Relaxed structures: Immm CsS(010) on P-3m1 ZrSe2(0001)

2 cells of CsS(010) on 7 of ZrSe2(0001), with [101] along [5-4-10]; the film is strained by −2.1% and −2.1% in the plane and +2.1% along its normal. The learned potential PET-MAD placed the film on the substrate, for up to three pairs of terminations. DFT then relaxed up to 6 Å on each side of the interface, with the rest of the substrate held and the rest of the film rigid, and the same atoms of each slab alone.

The interface (20 Cs, 20 S, 56 Se and 28 Zr atoms), relaxed in r2SCAN+rVV10:
124
Lattice="-1.898 9.862 0 -7.5918 -6.5747 0 0 0 56" pbc="T T F"
Se -7.59 -2.192 7.474
Se -3.795 -2.192 7.474
Se -5.692 1.095 7.474
Se -1.897 1.095 7.474
Se -7.59 4.383 7.474
Se -3.795 4.383 7.474
Se -1.897 7.67 7.474
Zr -5.699 -3.296 9.037
Zr -7.597 -0.009 9.037
Zr -3.801 -0.009 9.037
Zr -5.699 3.279 9.037
Zr -1.903 3.279 9.037
Zr -3.801 6.566 9.037
Zr -1.903 9.853 9.037
Se -7.593 -4.382 10.594
Se -5.695 -1.094 10.594
Se -1.899 -1.095 10.594
Se -7.593 2.193 10.594
Se -3.797 2.193 10.594
Se -5.695 5.48 10.594
Se -1.899 5.48 10.594
Se -7.592 -2.192 13.613
Se -3.796 -2.192 13.613
Se -5.694 1.096 13.613
Se -1.898 1.096 13.613
Se -7.592 4.383 13.613
Se -3.796 4.383 13.613
Se -1.898 7.67 13.613
Zr -5.694 -3.287 15.18
Zr -7.592 0 15.18
Zr -3.796 0 15.18
Zr 0 0 15.18
Zr -5.694 3.287 15.18
Zr -1.898 3.287 15.18
Zr -3.796 6.575 15.18
Se -7.592 -4.383 16.748
Se -5.694 -1.096 16.748
Se -1.898 -1.096 16.748
Se -7.592 2.192 16.748
Se -3.796 2.192 16.748
Se -5.694 5.479 16.748
Se -1.898 5.479 16.748
Se -7.592 -2.192 19.805
Se -3.796 -2.192 19.805
Se -5.694 1.096 19.805
Se -1.898 1.096 19.805
Se -7.592 4.383 19.805
Se -3.796 4.383 19.805
Se -1.898 7.67 19.805
Zr -5.694 -3.287 21.373
Zr -7.592 0 21.373
Zr -3.796 0 21.373
Zr 0 0 21.373
Zr -5.694 3.287 21.373
Zr -1.898 3.287 21.373
Zr -3.796 6.575 21.373
Se -7.592 -4.383 22.94
Se -5.694 -1.096 22.94
Se -1.898 -1.096 22.94
Se -7.592 2.192 22.94
Se -3.796 2.192 22.94
Se -5.694 5.479 22.94
Se -1.898 5.479 22.94
Se -7.596 -2.181 25.966
Se -3.806 -2.173 25.972
Se -5.709 1.102 25.965
Se -1.927 1.095 25.973
Se -7.599 4.373 25.971
Se -3.81 4.382 25.958
Se -1.909 7.694 25.964
Zr -5.697 -3.295 27.515
Zr -7.606 0.004 27.516
Zr -3.823 0.009 27.533
Zr -0.015 0.022 27.524
Zr -5.689 3.291 27.538
Zr -1.899 3.295 27.52
Zr -3.8 6.562 27.512
Se -7.6 -4.374 29.082
Se -5.702 -1.102 29.121
Se -1.904 -1.093 29.129
Se -7.613 2.187 29.124
Se -3.81 2.199 29.118
Se -5.699 5.47 29.095
Se -1.917 5.493 29.083
S -5.918 -3.961 31.771
S -2.977 4.219 31.802
Cs -1.396 1.347 32.431
Cs -6.078 3.078 32.44
Cs -7.552 -1.126 32.488
Cs -4.725 7.032 32.452
S -5.921 -4.008 33.844
S -3.066 4.209 33.874
S -2.125 -0.714 35.276
S -6.863 0.941 35.277
Cs -5.183 -1.871 36.377
Cs -3.805 2.092 36.384
Cs -8.554 3.739 36.373
Cs -2.331 6.351 36.38
S -2.121 -0.709 37.39
S -6.866 0.935 37.39
S -5.915 -3.995 39.031
S -3.068 4.224 39.031
Cs -7.6 -1.188 40.084
Cs -1.383 1.41 40.084
Cs -6.128 3.054 40.084
Cs -4.753 7.03 40.084
S -5.917 -3.996 41.134
S -3.07 4.222 41.134
S -2.119 -0.707 42.775
S -6.864 0.936 42.775
Cs -5.175 -1.873 43.786
Cs -3.801 2.095 43.791
Cs -8.546 3.739 43.791
Cs -2.328 6.346 43.786
S -2.121 -0.712 44.888
S -6.866 0.932 44.888
S -5.915 -4.008 46.387
S -3.068 4.21 46.387
Cs -7.618 -1.263 47.55
Cs -4.771 6.955 47.55
Cs -1.355 1.475 47.565
Cs -6.1 3.118 47.565
S -5.91 -3.996 48.506
S -3.063 4.222 48.506

The strained slab of Immm CsS(010) alone (20 Cs and 20 S atoms), relaxed in r2SCAN+rVV10:
40
Lattice="-1.898 9.862 0 -7.5918 -6.5747 0 0 0 30.24" pbc="T T F"
S -5.936 -3.997 6.675
S -3.088 4.223 6.675
Cs -7.641 -1.254 7.649
Cs -1.383 1.476 7.643
Cs -6.126 3.12 7.643
Cs -4.796 6.964 7.65
S -5.937 -4 8.79
S -3.089 4.219 8.791
S -2.13 -0.712 10.313
S -6.874 0.932 10.313
Cs -5.193 -1.884 11.411
Cs -3.811 2.105 11.412
Cs -8.556 3.749 11.411
Cs -2.346 6.335 11.412
S -2.13 -0.71 12.427
S -6.875 0.934 12.427
S -5.924 -3.996 14.068
S -3.077 4.222 14.068
Cs -7.609 -1.189 15.12
Cs -1.392 1.409 15.12
Cs -6.137 3.053 15.12
Cs -4.762 7.029 15.12
S -5.926 -3.997 16.171
S -3.079 4.221 16.171
S -2.128 -0.709 17.812
S -6.873 0.935 17.812
Cs -5.184 -1.874 18.822
Cs -3.81 2.094 18.827
Cs -8.555 3.737 18.827
Cs -2.337 6.345 18.822
S -2.129 -0.713 19.925
S -6.874 0.931 19.925
S -5.924 -4.009 21.423
S -3.077 4.209 21.423
Cs -7.627 -1.265 22.587
Cs -1.364 1.473 22.602
Cs -6.109 3.117 22.602
Cs -4.78 6.954 22.587
S -5.919 -3.997 23.543
S -3.072 4.221 23.543
